Relaxed structures from a DFT study of these cases:
- isopropoxodimethylaluminium adsorbed on a full inhibitor layer of bis(dimethylamino)dimethylsilane (bound by SiMe2(NMe2)2 + H* → SiC4H12N* + C2H7N; 2.1 per nm²) on amorphous SiO2 with 4.1 OH per nm²
- the reaction O-H* + AlMe2(OiPr) → O-AlMe2* + iPrOH (AlMe2(OiPr) = isopropoxodimethylaluminium) at a full inhibitor layer of bis(dimethylamino)dimethylsilane (bound by SiMe2(NMe2)2 + H* → SiC4H12N* + C2H7N; 2.1 per nm²) on amorphous SiO2 with 4.1 OH per nm²
- the reaction O-H* + AlMe2(OiPr) → O-AlMe(OiPr)* + CH4 (AlMe2(OiPr) = isopropoxodimethylaluminium) at a full inhibitor layer of bis(dimethylamino)dimethylsilane (bound by SiMe2(NMe2)2 + H* → SiC4H12N* + C2H7N; 2.1 per nm²) on amorphous SiO2 with 4.1 OH per nm²
- the reaction O-[C4H12NSi]* + AlMe2(OiPr) → O-AlMe(OiPr)* + [C4H12NSi]Me (AlMe2(OiPr) = isopropoxodimethylaluminium) at a full inhibitor layer of bis(dimethylamino)dimethylsilane (bound by SiMe2(NMe2)2 + H* → SiC4H12N* + C2H7N; 2.1 per nm²) on amorphous SiO2 with 4.1 OH per nm²
- isopropoxodimethylaluminium adsorbed on a full inhibitor layer of bis(dimethylamino)dimethylsilane (bound by SiMe2(NMe2)2 + H* → SiC4H12N* + C2H7N; 2.1 per nm²), less one molecule per cell, on amorphous SiO2 with 4.1 OH per nm²
- the reaction O-H* + AlMe2(OiPr) → O-AlMe2* + iPrOH (AlMe2(OiPr) = isopropoxodimethylaluminium) at a full inhibitor layer of bis(dimethylamino)dimethylsilane (bound by SiMe2(NMe2)2 + H* → SiC4H12N* + C2H7N; 2.1 per nm²), less one molecule per cell, on amorphous SiO2 with 4.1 OH per nm²
- the reaction O-H* + AlMe2(OiPr) → O-AlMe(OiPr)* + CH4 (AlMe2(OiPr) = isopropoxodimethylaluminium) at a full inhibitor layer of bis(dimethylamino)dimethylsilane (bound by SiMe2(NMe2)2 + H* → SiC4H12N* + C2H7N; 2.1 per nm²), less one molecule per cell, on amorphous SiO2 with 4.1 OH per nm²
- the reaction O-[C4H12NSi]* + AlMe2(OiPr) → O-AlMe(OiPr)* + [C4H12NSi]Me (AlMe2(OiPr) = isopropoxodimethylaluminium) at a full inhibitor layer of bis(dimethylamino)dimethylsilane (bound by SiMe2(NMe2)2 + H* → SiC4H12N* + C2H7N; 2.1 per nm²), less one molecule per cell, on amorphous SiO2 with 4.1 OH per nm²

They can include metastable forms and reference structures, such as a clean host or a free molecule. Learned potentials proposed many of the starting structures, and made any amorphous part.

A slab (AlC13H47N2O61Si31), relaxed in r2SCAN+rVV10 with the first 34 atoms held:
155
Lattice="12.0481 0 0 -0.1842 12.0409 0 0 0 27.5" pbc="T T F"
H 6.495 8.504 6
H 1.397 2.37 6.221
H 5.891 4.253 6.189
H 11.44 11.547 6.235
O 0.269 11.591 6.618
O 0.771 2.226 6.933
O 8.161 3.645 7.092
H 10.633 4.226 7.212
Si 6.606 3.958 7.436
Si 6.571 8.685 7.449
Si 0.771 0.764 7.654
O 7.192 10.182 7.743
H 2.94 4.14 7.884
Si 9.444 3.98 8.027
O 5.941 2.668 8.148
O 7.549 7.546 8.092
O 5.076 8.57 8.086
O 2.237 0.405 8.21
O 6.488 5.182 8.481
O 9.145 0.083 8.704
O 11.695 0.874 8.784
O 9.067 5.368 8.81
O 3.884 10.753 8.875
O 9.703 2.679 8.951
Si 7.654 6.183 8.968
Si 7.948 10.878 9
Si 3.326 0.06 9.347
Si 10.2 1.178 9.301
Si 4.285 9.267 9.312
O 8.806 9.659 9.647
O 2.968 8.441 9.835
O 6.863 11.426 10.101
O 5.329 9.28 10.562
O 2.308 11.819 10.685
Si 3.01 4.282 9.323
O 2.989 5.878 9.452
O 4.472 1.164 9.661
Si 5.366 2.515 9.671
O 4.38 3.746 9.988
O 1.798 3.549 10.115
O 7.338 6.417 10.553
Si 2.85 7.014 10.558
O 6.526 2.628 10.813
O 10.349 1.096 10.901
Si 9.226 9.454 11.194
O 1.403 6.794 11.264
O 11.72 3.292 11.538
O 4.145 7.007 11.55
O 10.707 9.962 11.501
Si 1.29 3.296 11.634
O 8.991 7.963 11.743
Si 7.062 11.483 11.726
O 9.034 3.169 11.806
Si 10.454 2.36 11.919
Si 4.941 8.398 11.895
O 7.945 0.849 12.032
Si 7.597 2.42 12.021
Si 7.636 7.094 11.992
Si 2.009 0.274 12.141
O 8.206 10.37 12.057
O 1.918 1.904 12.212
O 0.356 11.727 12.38
O 6.386 8.018 12.493
O 1.747 4.56 12.576
Si 1.216 6.097 12.719
O 3.892 9.246 12.769
Si 11.431 10.54 12.832
O 5.937 11.233 12.847
O 7.89 6.123 13.258
O 2.782 11.65 13.267
O 10.764 1.815 13.393
O 11.772 6.057 13.36
O 0.183 9.253 13.407
O 7.1 2.729 13.531
H 7.949 10.137 13.558
O 2.002 7.15 13.691
Si 3.376 10.277 13.9
O 10.372 11.216 13.872
Si 1.197 8.417 14.363
Si 10.356 0.69 14.491
O 7.559 10.246 14.461
Si 6.093 11.118 14.604
Si 8.279 6.538 14.797
O 9.816 7.085 14.764
O 2.289 9.495 14.843
O 8.821 1.036 14.857
Si 7.395 1.826 14.88
Si 11.294 6.49 14.867
O 4.584 10.59 14.879
O 6.315 0.642 15.007
H 1.504 3.159 15.013
H 2.264 4.735 15.268
O 0.246 7.654 15.449
O 7.383 7.672 15.463
O 8.313 5.157 15.686
O 11.321 0.789 15.768
C 1.805 3.883 15.775
H 9.222 4.852 15.823
O 11.282 5.191 15.846
H 7.457 3.709 16.045
Al 7.787 9.288 16.005
H 11.39 1.664 16.235
O 7.243 2.766 16.174
H 5.337 5.103 16.322
H 2.593 3.426 16.377
O 6.461 10.458 16.373
H 10.277 9.187 16.556
H 5.05 6.798 16.716
Si 0.36 4.415 16.8
H 3.814 5.592 17.065
C 4.892 5.773 17.062
C 9.38 9.519 17.085
H 4.22 9.28 17.194
H 5.002 11.625 17.17
N 11.619 2.979 17.417
H 9.531 10.569 17.352
H 9.664 3.791 17.495
C 5.674 10.837 17.517
H 1.407 1.984 17.758
H 5.011 2.316 17.814
H 1.335 6.463 17.778
H 9.336 8.947 18.018
C 4.862 9.651 17.992
H 9.812 2.148 18.101
C 10.311 3.12 18.058
H 7.366 0.183 18.178
C 0.444 2.134 18.247
C 0.83 5.577 18.169
H 8.018 5.89 18.196
H 5.526 8.843 18.316
H -0.017 1.152 18.376
H 3.813 3.45 18.465
C 6.596 11.397 18.582
H 7.392 2.519 18.697
C 4.732 2.905 18.701
H -0.051 5.917 18.718
H 7.232 7.376 18.711
Si 5.624 5.508 18.769
H 4.239 9.931 18.844
H 1.505 5.096 18.881
C 7.31 6.305 18.916
H 7.281 10.628 18.946
H 10.393 3.507 19.084
N 5.78 3.819 19.094
H 0.614 2.569 19.241
H 6.015 11.768 19.428
H 4.494 2.201 19.512
C 6.985 3.14 19.505
H 4.184 7.32 19.727
H 7.752 3.857 19.801
H 7.729 6.201 19.92
C 4.46 6.301 20.01
H 3.535 5.724 20.091
H 6.793 2.485 20.368
H 4.91 6.334 21.005

A slab (AlC8H32NO61Si30), relaxed in r2SCAN+rVV10 with the first 34 atoms held:
133
Lattice="12.0481 0 0 -0.1842 12.0409 0 0 0 27.5" pbc="T T F"
H 6.495 8.504 6
H 1.397 2.37 6.221
H 5.891 4.253 6.189
H 11.44 11.547 6.235
O 0.269 11.591 6.618
O 0.771 2.226 6.933
O 8.161 3.645 7.092
H 10.633 4.226 7.212
Si 6.606 3.958 7.436
Si 6.571 8.685 7.449
Si 0.771 0.764 7.654
O 7.192 10.182 7.743
H 2.94 4.14 7.884
Si 9.444 3.98 8.027
O 5.941 2.668 8.148
O 7.549 7.546 8.092
O 5.076 8.57 8.086
O 2.237 0.405 8.21
O 6.488 5.182 8.481
O 9.145 0.083 8.704
O 11.695 0.874 8.784
O 9.067 5.368 8.81
O 3.884 10.753 8.875
O 9.703 2.679 8.951
Si 7.654 6.183 8.968
Si 7.948 10.878 9
Si 3.326 0.06 9.347
Si 10.2 1.178 9.301
Si 4.285 9.267 9.312
O 8.806 9.659 9.647
O 2.968 8.441 9.835
O 6.863 11.426 10.101
O 5.329 9.28 10.562
O 2.308 11.819 10.685
Si 3.014 4.286 9.324
O 3.004 5.883 9.444
O 4.472 1.164 9.661
Si 5.368 2.514 9.672
O 4.383 3.746 9.988
O 1.802 3.566 10.127
O 7.338 6.418 10.552
Si 2.856 7.012 10.556
O 6.526 2.625 10.817
O 10.351 1.098 10.901
Si 9.226 9.453 11.194
O 1.412 6.781 11.263
O 11.721 3.294 11.536
O 10.708 9.965 11.496
Si 1.291 3.299 11.643
O 4.149 7.008 11.551
O 8.993 7.962 11.742
Si 7.063 11.484 11.726
O 9.033 3.171 11.801
Si 10.453 2.364 11.917
Si 4.944 8.399 11.895
O 7.951 0.848 12.03
Si 7.599 2.418 12.024
Si 7.637 7.093 11.991
Si 2.011 0.276 12.141
O 8.207 10.369 12.056
O 1.922 1.906 12.212
O 0.357 11.732 12.378
O 6.389 8.02 12.492
O 1.741 4.554 12.603
Si 1.217 6.096 12.723
O 3.894 9.247 12.769
Si 11.432 10.544 12.826
O 5.94 11.237 12.85
O 7.887 6.119 13.255
O 2.786 11.652 13.265
O 10.762 1.818 13.39
O 11.767 6.072 13.35
O 0.186 9.257 13.397
O 7.107 2.725 13.536
H 7.955 10.145 13.558
O 2.002 7.157 13.687
Si 3.381 10.28 13.899
O 10.372 11.216 13.867
Si 1.196 8.425 14.358
Si 10.361 0.691 14.487
O 7.565 10.25 14.462
Si 6.097 11.121 14.608
O 9.808 7.105 14.747
Si 8.276 6.538 14.793
O 2.288 9.5 14.841
O 8.828 1.031 14.863
Si 7.403 1.826 14.889
Si 11.284 6.506 14.854
O 4.589 10.586 14.88
O 6.321 0.642 15.014
H 1.817 3.457 15.228
O 0.239 7.665 15.443
H 2.276 5.134 15.537
O 7.373 7.668 15.457
O 8.324 5.166 15.691
O 11.341 0.79 15.754
O 11.265 5.21 15.834
H 9.236 4.883 15.851
H 7.47 3.711 16.042
C 1.917 4.214 16.008
Al 7.789 9.28 15.998
H 11.448 1.677 16.187
O 7.261 2.768 16.181
O 6.468 10.449 16.373
H 10.272 9.148 16.584
H 2.702 3.891 16.695
Si 0.316 4.524 16.883
C 9.373 9.508 17.089
H 4.851 11.379 17.182
H 4.498 8.938 17.274
H 9.538 10.562 17.328
N 11.675 2.993 17.381
H 9.662 3.649 17.43
C 5.66 10.732 17.529
H 1.506 2.081 17.702
H 9.925 2.018 18.022
C 10.347 3.027 18.002
H 0.965 6.622 17.999
H 9.307 8.967 18.038
H 7.099 0.341 18.108
C 5.079 9.434 18.052
C 0.535 2.166 18.189
H 0.122 1.158 18.28
C 0.503 5.686 18.32
H 5.879 8.761 18.378
C 6.503 11.473 18.547
H 11.582 5.931 18.76
H 4.429 9.62 18.908
H 7.327 10.845 18.894
H 10.381 3.407 19.032
H 1.13 5.254 19.103
H 0.676 2.571 19.2
H 5.896 11.749 19.411

A slab (AlC13H47N2O61Si31), relaxed in r2SCAN+rVV10 with the first 34 atoms held:
155
Lattice="12.0481 0 0 -0.1842 12.0409 0 0 0 27.5" pbc="T T F"
H 6.495 8.504 6
H 1.397 2.37 6.221
H 5.891 4.253 6.189
H 11.44 11.547 6.235
O 0.269 11.591 6.618
O 0.771 2.226 6.933
O 8.161 3.645 7.092
H 10.633 4.226 7.212
Si 6.606 3.958 7.436
Si 6.571 8.685 7.449
Si 0.771 0.764 7.654
O 7.192 10.182 7.743
H 2.94 4.14 7.884
Si 9.444 3.98 8.027
O 5.941 2.668 8.148
O 7.549 7.546 8.092
O 5.076 8.57 8.086
O 2.237 0.405 8.21
O 6.488 5.182 8.481
O 9.145 0.083 8.704
O 11.695 0.874 8.784
O 9.067 5.368 8.81
O 3.884 10.753 8.875
O 9.703 2.679 8.951
Si 7.654 6.183 8.968
Si 7.948 10.878 9
Si 3.326 0.06 9.347
Si 10.2 1.178 9.301
Si 4.285 9.267 9.312
O 8.806 9.659 9.647
O 2.968 8.441 9.835
O 6.863 11.426 10.101
O 5.329 9.28 10.562
O 2.308 11.819 10.685
Si 3.008 4.295 9.335
O 3.015 5.891 9.471
O 4.474 1.162 9.661
Si 5.365 2.515 9.667
O 4.376 3.74 9.991
O 1.794 3.607 10.167
O 7.304 6.465 10.516
Si 2.858 7.024 10.58
O 6.535 2.633 10.798
O 10.359 1.102 10.902
Si 9.195 9.468 11.21
O 1.426 6.797 11.305
O 10.689 9.993 11.436
O 11.734 3.27 11.598
O 4.143 7.039 11.584
Si 1.301 3.317 11.687
O 9.01 7.961 11.736
Si 7.106 11.489 11.708
O 9.048 3.163 11.814
Si 4.981 8.405 11.92
O 7.979 0.857 11.999
Si 10.459 2.344 11.95
Si 7.608 2.424 12.001
Si 7.67 7.071 11.961
Si 2.009 0.296 12.133
O 8.172 10.348 12.107
O 1.977 1.928 12.223
O 0.319 11.825 12.325
O 6.414 7.96 12.524
O 1.707 4.575 12.664
Si 11.464 10.565 12.728
Si 1.179 6.119 12.761
O 5.876 11.346 12.751
O 3.999 9.26 12.875
O 7.979 5.922 13.03
O 0.356 9.336 13.194
O 11.708 6.16 13.329
O 2.746 11.622 13.262
O 10.756 1.753 13.419
O 7.063 2.702 13.502
H 4.759 6.045 13.847
O 1.953 7.151 13.773
O 10.397 11.128 13.832
Si 3.367 10.29 13.959
H 5.085 4.346 14.17
Si 1.162 8.488 14.316
H 7.873 10.16 14.329
Si 10.291 0.591 14.432
Si 5.947 11.29 14.41
C 4.729 5.277 14.621
Si 8.521 5.769 14.554
O 8.727 0.859 14.706
O 9.216 4.33 14.748
Si 7.41 1.805 14.846
O 9.683 6.885 14.829
H 3.682 5.145 14.897
Si 11.261 6.573 14.863
O 2.276 9.506 14.881
O 7.115 10.295 14.907
O 6.201 0.746 15.007
O 4.54 10.725 14.957
O 0.03 7.925 15.326
H 1.97 3.522 15.418
H 8.759 3.762 15.405
O 7.33 6.034 15.596
O 11.152 0.741 15.798
H 0.548 2.569 15.834
O 11.65 5.411 15.885
O 7.598 2.755 16.12
Si 5.779 5.774 16.059
C 1.319 3.222 16.245
H 5.135 8.132 16.209
H 4.307 3.266 16.317
H 11.098 11.992 16.326
H 6.875 3.45 16.478
H 2.437 6.253 16.656
C 5.252 7.318 16.931
H 1.903 2.661 16.973
Si 0.592 4.733 17.002
H 10.244 3.241 17.055
N 5.899 4.375 17.14
C 4.751 3.472 17.29
C 1.836 5.991 17.532
H 4.312 7.212 17.474
H 6.021 7.632 17.641
H 5.1 2.522 17.704
H 9.899 5.592 17.769
H 1.379 6.91 17.901
H 11.384 2.263 18.001
C 10.729 3.131 18.028
H 3.979 3.865 17.96
H 3.218 1.155 18.252
H 7.392 5.3 18.306
H 2.497 5.596 18.306
N 11.524 4.345 18.367
C 6.536 4.637 18.438
H 1.544 0.643 18.5
C 10.585 5.471 18.612
H 9.966 2.976 18.79
H 11.138 6.397 18.764
H 6.893 3.697 18.868
C 2.494 0.835 19.005
H 5.838 5.096 19.147
H 2.664 11.939 19.439
O 1.809 3.089 19.496
H 10.006 5.265 19.516
C 2.319 1.904 20.074
H 4.373 2.567 20.092
Al 0.445 3.978 20.137
H 1.361 6.461 20.293
H 1.604 1.515 20.818
H 11.069 1.874 20.8
C 3.627 2.195 20.798
C 0.85 5.736 20.931
C 11.243 2.879 21.197
H 4.023 1.298 21.278
H 10.259 3.346 21.322
H -0.044 6.231 21.327
H 3.475 2.958 21.564
H 1.508 5.578 21.794
H 11.634 2.747 22.213

A slab (AlC13H47N2O61Si31), relaxed in r2SCAN+rVV10 with the first 34 atoms held:
155
Lattice="12.0481 0 0 -0.1842 12.0409 0 0 0 27.5" pbc="T T F"
H 6.495 8.504 6
H 1.397 2.37 6.221
H 5.891 4.253 6.189
H 11.44 11.547 6.235
O 0.269 11.591 6.618
O 0.771 2.226 6.933
O 8.161 3.645 7.092
H 10.633 4.226 7.212
Si 6.606 3.958 7.436
Si 6.571 8.685 7.449
Si 0.771 0.764 7.654
O 7.192 10.182 7.743
H 2.94 4.14 7.884
Si 9.444 3.98 8.027
O 5.941 2.668 8.148
O 7.549 7.546 8.092
O 5.076 8.57 8.086
O 2.237 0.405 8.21
O 6.488 5.182 8.481
O 9.145 0.083 8.704
O 11.695 0.874 8.784
O 9.067 5.368 8.81
O 3.884 10.753 8.875
O 9.703 2.679 8.951
Si 7.654 6.183 8.968
Si 7.948 10.878 9
Si 3.326 0.06 9.347
Si 10.2 1.178 9.301
Si 4.285 9.267 9.312
O 8.806 9.659 9.647
O 2.968 8.441 9.835
O 6.863 11.426 10.101
O 5.329 9.28 10.562
O 2.308 11.819 10.685
Si 3.006 4.293 9.336
O 2.982 5.888 9.49
O 4.469 1.166 9.66
Si 5.365 2.516 9.669
O 4.382 3.75 9.987
O 1.802 3.582 10.161
O 7.296 6.468 10.512
Si 2.842 7.029 10.592
O 6.527 2.622 10.811
O 10.363 1.101 10.897
Si 9.202 9.475 11.21
O 1.415 6.805 11.341
O 10.694 9.994 11.459
O 11.737 3.281 11.588
O 4.135 7.042 11.588
Si 1.304 3.308 11.682
O 9.016 7.963 11.721
Si 7.111 11.487 11.708
O 9.045 3.171 11.778
Si 10.457 2.352 11.934
Si 7.674 7.083 11.948
Si 4.981 8.405 11.919
O 7.987 0.852 12.016
Si 7.618 2.421 12
Si 2.012 0.287 12.138
O 8.17 10.345 12.103
O 1.969 1.919 12.23
O 0.332 11.8 12.35
O 6.412 7.955 12.522
O 1.737 4.566 12.654
Si 1.203 6.105 12.798
Si 11.446 10.567 12.769
O 5.879 11.348 12.752
O 4.005 9.26 12.879
O 8.003 5.936 13.013
O 0.307 9.317 13.259
O 2.765 11.626 13.263
O 10.73 1.769 13.395
O 7.108 2.704 13.515
O 11.763 6.074 13.451
H 4.867 5.867 13.665
O 1.976 7.159 13.789
O 10.375 11.162 13.841
Si 3.38 10.294 13.963
H 5.112 4.201 14.181
Si 1.17 8.485 14.348
Si 5.963 11.291 14.408
Si 10.355 0.631 14.484
C 4.782 5.188 14.515
Si 8.547 5.798 14.531
H 7.968 10.283 14.459
O 9.239 4.354 14.713
O 8.787 0.893 14.811
H 3.72 5.133 14.764
O 9.71 6.905 14.834
Si 7.445 1.806 14.859
O 2.29 9.511 14.886
O 7.117 10.283 14.91
O 6.235 0.748 15.002
Si 11.279 6.558 14.951
O 4.56 10.724 14.959
H 1.954 3.735 15.318
H 8.783 3.787 15.364
O 0.088 7.886 15.396
H 0.574 2.65 15.509
O 7.348 6.061 15.566
O 11.348 0.786 15.696
Si 5.775 5.808 15.945
H 5.273 8.197 15.908
O 7.581 2.78 16.131
C 1.299 3.257 16.054
O 11.554 5.449 16.08
H 4.229 3.384 16.438
H 6.868 3.462 16.439
H 1.543 11.881 16.46
H 11.489 0.85 16.7
H 1.9 2.58 16.662
H 10.388 2.776 16.74
C 5.156 7.404 16.651
H 4.104 7.374 16.942
Si 0.475 4.565 17.05
H 11.42 10.553 16.984
N 5.881 4.496 17.123
H 2.4 6.029 17.203
H 9.556 4.237 17.305
C 4.712 3.655 17.377
H 5.741 7.703 17.524
C 1.79 11.78 17.519
C 10.149 3.377 17.615
H 2.345 10.849 17.652
H 2.623 0.568 17.808
H 5.024 2.73 17.873
C 1.633 5.721 17.918
H 3.981 4.152 18.022
C 11.682 10.579 18.044
O 12.006 0.948 18.106
H 7.439 5.46 18.16
H 1.116 6.625 18.247
H 9.564 2.77 18.308
N 11.401 3.841 18.28
H 0.159 9.651 18.283
C 0.514 11.78 18.346
C 6.582 4.817 18.369
H 10.761 10.622 18.627
H 6.948 3.897 18.836
H 2.133 5.269 18.776
H 10.645 5.769 18.807
H 2.61 2.796 19.048
H 5.927 5.328 19.085
Al 0.056 2.241 19.32
C 11.019 4.864 19.295
H 0.786 11.746 19.413
C 1.904 2.652 19.869
H 10.234 4.457 19.932
H 11.877 5.117 19.917
H 2.298 1.818 20.464
H 9.781 1.929 20.516
H 1.975 3.534 20.516
C 10.838 1.961 20.799
H 11.051 0.987 21.255
H 10.934 2.696 21.605

A slab (C8H34N2O60Si31), relaxed in r2SCAN+rVV10 with the first 34 atoms held:
135
Lattice="12.0481 0 0 -0.1842 12.0409 0 0 0 27.5" pbc="T T F"
H 6.495 8.504 6
H 1.397 2.37 6.221
H 5.891 4.253 6.189
H 11.44 11.547 6.235
O 0.269 11.591 6.618
O 0.771 2.226 6.933
O 8.161 3.645 7.092
H 10.633 4.226 7.212
Si 6.606 3.958 7.436
Si 6.571 8.685 7.449
Si 0.771 0.764 7.654
O 7.192 10.182 7.743
H 2.94 4.14 7.884
Si 9.444 3.98 8.027
O 5.941 2.668 8.148
O 7.549 7.546 8.092
O 5.076 8.57 8.086
O 2.237 0.405 8.21
O 6.488 5.182 8.481
O 9.145 0.083 8.704
O 11.695 0.874 8.784
O 9.067 5.368 8.81
O 3.884 10.753 8.875
O 9.703 2.679 8.951
Si 7.654 6.183 8.968
Si 7.948 10.878 9
Si 3.326 0.06 9.347
Si 10.2 1.178 9.301
Si 4.285 9.267 9.312
O 8.806 9.659 9.647
O 2.968 8.441 9.835
O 6.863 11.426 10.101
O 5.329 9.28 10.562
O 2.308 11.819 10.685
Si 3.008 4.295 9.335
O 3.011 5.891 9.472
O 4.473 1.162 9.66
Si 5.365 2.514 9.667
O 4.378 3.742 9.991
O 1.796 3.605 10.167
O 7.3 6.468 10.513
Si 2.853 7.024 10.581
O 6.535 2.625 10.8
O 10.353 1.098 10.901
Si 9.193 9.47 11.212
O 1.421 6.797 11.305
O 10.682 10.003 11.443
O 11.735 3.264 11.594
O 4.141 7.038 11.584
Si 1.302 3.317 11.687
O 9.009 7.962 11.734
Si 7.101 11.487 11.708
O 9.047 3.159 11.812
Si 10.459 2.341 11.948
Si 4.98 8.403 11.92
O 7.973 0.852 12.022
Si 7.607 2.422 12.004
Si 7.671 7.069 11.958
Si 2.009 0.297 12.133
O 8.162 10.343 12.108
O 1.981 1.929 12.224
O 0.316 11.833 12.324
O 6.412 7.953 12.525
O 1.703 4.578 12.662
Si 11.453 10.582 12.736
O 5.863 11.343 12.742
Si 1.17 6.122 12.765
O 3.996 9.258 12.874
O 7.988 5.91 13.014
O 0.339 9.351 13.208
O 11.703 6.155 13.34
O 2.742 11.618 13.261
O 10.75 1.754 13.418
O 7.061 2.714 13.505
H 4.788 5.908 13.703
O 1.942 7.16 13.771
O 10.382 11.162 13.823
Si 3.359 10.285 13.959
H 5.056 4.231 14.168
Si 1.148 8.494 14.322
H 7.869 10.168 14.326
Si 10.279 0.61 14.449
Si 5.935 11.294 14.399
C 4.724 5.206 14.536
Si 8.523 5.758 14.54
O 9.209 4.31 14.726
O 8.723 0.893 14.763
H 3.668 5.131 14.804
O 9.676 6.876 14.826
Si 7.388 1.821 14.852
Si 11.258 6.566 14.879
O 2.271 9.505 14.882
O 7.11 10.309 14.9
O 6.185 0.753 14.991
O 4.537 10.721 14.954
O 0.021 7.924 15.331
H 8.817 3.786 15.449
H 1.942 3.587 15.501
O 7.315 6.012 15.567
O 11.155 0.73 15.809
H 0.545 2.581 15.854
O 11.645 5.415 15.905
H 5.287 8.187 15.94
Si 5.742 5.79 15.963
O 7.538 2.754 16.149
C 1.282 3.247 16.305
H 4.251 3.292 16.353
H 6.835 3.444 16.468
H 10.69 0.676 16.645
C 5.184 7.398 16.691
H 1.873 2.657 17.008
H 10.461 2.916 17.009
H 2.394 6.167 16.984
H 4.148 7.393 17.031
N 5.818 4.464 17.13
Si 0.459 4.697 17.111
C 4.656 3.593 17.318
H 5.818 7.684 17.534
H 9.383 4.043 17.832
C 1.665 5.951 17.769
H 4.963 2.687 17.85
H 3.859 4.075 17.895
C 10.278 3.417 17.961
H 1.169 6.892 18.014
H 7.307 5.447 18.248
N 11.434 4.2 18.355
C 6.453 4.788 18.411
H 2.213 5.61 18.649
H 10.038 2.653 18.714
H 6.814 3.873 18.889
H 5.755 5.283 19.097
H 10.356 5.663 19.458
C 11.194 4.955 19.565
H 0.03 5.521 19.855
H 10.947 4.278 20.393

A slab (C8H34N2O60Si31), relaxed in r2SCAN+rVV10 with the first 34 atoms held:
135
Lattice="12.0481 0 0 -0.1842 12.0409 0 0 0 27.5" pbc="T T F"
H 6.495 8.504 6
H 1.397 2.37 6.221
H 5.891 4.253 6.189
H 11.44 11.547 6.235
O 0.269 11.591 6.618
O 0.771 2.226 6.933
O 8.161 3.645 7.092
H 10.633 4.226 7.212
Si 6.606 3.958 7.436
Si 6.571 8.685 7.449
Si 0.771 0.764 7.654
O 7.192 10.182 7.743
H 2.94 4.14 7.884
Si 9.444 3.98 8.027
O 5.941 2.668 8.148
O 7.549 7.546 8.092
O 5.076 8.57 8.086
O 2.237 0.405 8.21
O 6.488 5.182 8.481
O 9.145 0.083 8.704
O 11.695 0.874 8.784
O 9.067 5.368 8.81
O 3.884 10.753 8.875
O 9.703 2.679 8.951
Si 7.654 6.183 8.968
Si 7.948 10.878 9
Si 3.326 0.06 9.347
Si 10.2 1.178 9.301
Si 4.285 9.267 9.312
O 8.806 9.659 9.647
O 2.968 8.441 9.835
O 6.863 11.426 10.101
O 5.329 9.28 10.562
O 2.308 11.819 10.685
Si 3.008 4.294 9.334
O 3.014 5.891 9.467
O 4.472 1.162 9.66
Si 5.364 2.514 9.667
O 4.377 3.741 9.991
O 1.795 3.604 10.163
O 7.31 6.462 10.518
Si 2.854 7.023 10.576
O 6.534 2.622 10.797
O 10.347 1.098 10.901
Si 9.187 9.473 11.214
O 1.42 6.798 11.294
O 10.67 10.019 11.456
O 11.729 3.263 11.583
O 4.142 7.036 11.577
Si 1.295 3.318 11.682
O 9.011 7.965 11.739
Si 7.096 11.489 11.708
O 9.039 3.163 11.806
Si 10.451 2.345 11.944
Si 4.981 8.4 11.918
O 7.968 0.853 12.027
Si 7.602 2.424 12.005
Si 7.678 7.064 11.965
Si 2.006 0.299 12.13
O 8.155 10.345 12.11
O 1.978 1.932 12.222
O 0.312 11.841 12.328
O 6.412 7.945 12.524
O 1.692 4.58 12.655
Si 11.445 10.594 12.746
O 5.853 11.341 12.735
Si 1.162 6.124 12.752
O 3.994 9.252 12.873
O 8.005 5.916 13.03
O 0.331 9.362 13.216
O 11.689 6.172 13.311
O 2.735 11.617 13.262
O 10.739 1.764 13.414
O 7.051 2.723 13.499
H 4.857 5.844 13.572
O 1.935 7.164 13.757
O 10.398 11.176 13.861
Si 3.358 10.281 13.955
H 5.107 4.183 14.093
Si 1.142 8.491 14.317
H 7.872 10.178 14.319
C 4.755 5.164 14.419
Si 5.933 11.296 14.393
Si 10.275 0.636 14.469
H 3.687 5.094 14.638
Si 8.516 5.749 14.566
O 8.726 0.943 14.774
O 9.189 4.298 14.772
Si 7.372 1.839 14.857
Si 11.274 6.543 14.867
O 9.688 6.843 14.87
O 2.265 9.505 14.881
O 7.111 10.315 14.892
O 4.535 10.721 14.949
O 6.182 0.754 14.977
O 0.015 7.919 15.327
H 8.772 3.776 15.484
O 7.29 6.018 15.571
O 11.763 5.367 15.826
H 5.214 8.178 15.799
O 11.075 0.772 15.871
Si 5.695 5.787 15.882
H 11.811 0.179 16.028
O 7.466 2.782 16.149
H 4.109 3.361 16.281
H 6.736 3.451 16.46
C 5.066 7.395 16.547
H 1.697 3.271 16.597
H 4.004 7.37 16.797
H 0.12 2.549 16.869
N 5.703 4.484 17.079
C 4.491 3.679 17.25
H 2.217 6.206 17.247
C 0.844 3.254 17.278
Si 0.123 4.955 17.38
H 5.62 7.701 17.438
H 4.727 2.781 17.828
H 3.7 4.225 17.779
H 9.265 6.333 17.829
H 9.117 3.779 17.864
C 1.373 6.216 17.941
H 0.979 7.234 17.947
H 1.188 2.883 18.246
H 7.169 5.451 18.241
C 6.284 4.831 18.38
N 10.798 4.973 18.406
H 10.519 2.89 18.467
H 10.731 7.075 18.482
C 9.948 3.81 18.583
C 10.066 6.215 18.575
H 6.586 3.922 18.907
H 1.751 5.989 18.94
H 5.569 5.374 19.01
H 9.513 3.811 19.59
H 9.605 6.256 19.569
